Relaxed surfaces of Os3H (R-3c)

Miller indices refer to the conventional cell with roughly a = 4.8 Å, c = 13.2 Å. A slab's termination, or an adsorbate's site, needn't be the most stable one. Unless it was free, the lattice is the bulk crystal's, which may come from another functional.

A (0001) slab (12 H and 36 Os atoms), relaxed in r2SCAN:
48
Lattice="4.8245 0 0 0 8.3563 0 0 0 27.5248" pbc="T T F"
H 4.821 0.001 7.328
H 2.396 1.424 7.319
H 0.02 5.544 7.325
Os 3.234 0.007 8.377
Os 0.82 1.407 8.379
Os 3.199 2.815 8.402
Os 0.809 4.174 8.401
Os 3.202 5.543 8.4
Os 0.81 6.941 8.377
Os 1.599 0.013 10.46
Os 4.013 1.377 10.461
Os 1.629 2.782 10.471
Os 4.008 4.196 10.468
Os 1.6 5.552 10.466
Os 4.039 6.968 10.454
H 0 2.785 11.648
H 2.415 6.962 11.647
Os 3.207 0.031 12.637
Os 0.836 1.383 12.639
Os 3.199 2.76 12.644
Os 0.793 4.207 12.645
Os 3.251 5.567 12.642
Os 0.781 6.942 12.637
H 0 0 13.762
H 2.412 4.178 13.762
Os 4.043 1.415 14.888
Os 1.574 2.789 14.883
Os 4.032 4.149 14.88
Os 1.625 5.596 14.881
Os 3.989 6.974 14.886
Os 1.618 8.326 14.888
H 2.41 1.395 15.878
H 0 5.571 15.877
Os 0.785 1.388 17.07
Os 3.225 2.804 17.059
Os 0.817 4.16 17.057
Os 3.195 5.574 17.054
Os 0.812 6.979 17.063
Os 3.225 8.343 17.064
Os 4.014 1.416 19.148
Os 1.622 2.814 19.124
Os 4.016 4.182 19.123
Os 1.626 5.541 19.123
Os 4.005 6.95 19.146
Os 1.591 8.349 19.147
H 0.004 -0.001 20.197
H 4.805 2.812 20.199
H 2.429 6.932 20.205

A (0001) slab (6 H and 18 Os atoms), relaxed in r2SCAN with the first 8 atoms held:
24
Lattice="4.8245 0 0 -2.4122 4.1781 0 0 0 26.4294" pbc="T T F"
Os -0.789 1.419 11.572
Os 1.578 2.785 11.572
Os -0.789 4.152 11.572
H 2.412 1.393 12.667
Os 3.247 0 13.762
Os 0.789 1.366 13.762
Os -1.623 2.812 13.762
H 0 2.785 14.858
H 0 2.785 6.265
Os 1.608 0.017 7.314
Os 4.006 1.384 7.314
Os 1.623 2.777 7.314
Os 3.195 0.002 9.382
Os 0.816 1.41 9.382
Os 3.226 2.766 9.382
H 0 0 10.534
Os 1.599 0.02 15.953
Os 4.008 1.375 15.953
Os 1.63 2.783 15.953
Os 3.228 0.021 18.034
Os 0.816 1.372 18.034
Os 3.192 2.785 18.034
H 0 0 19.112
H 2.412 1.393 19.112
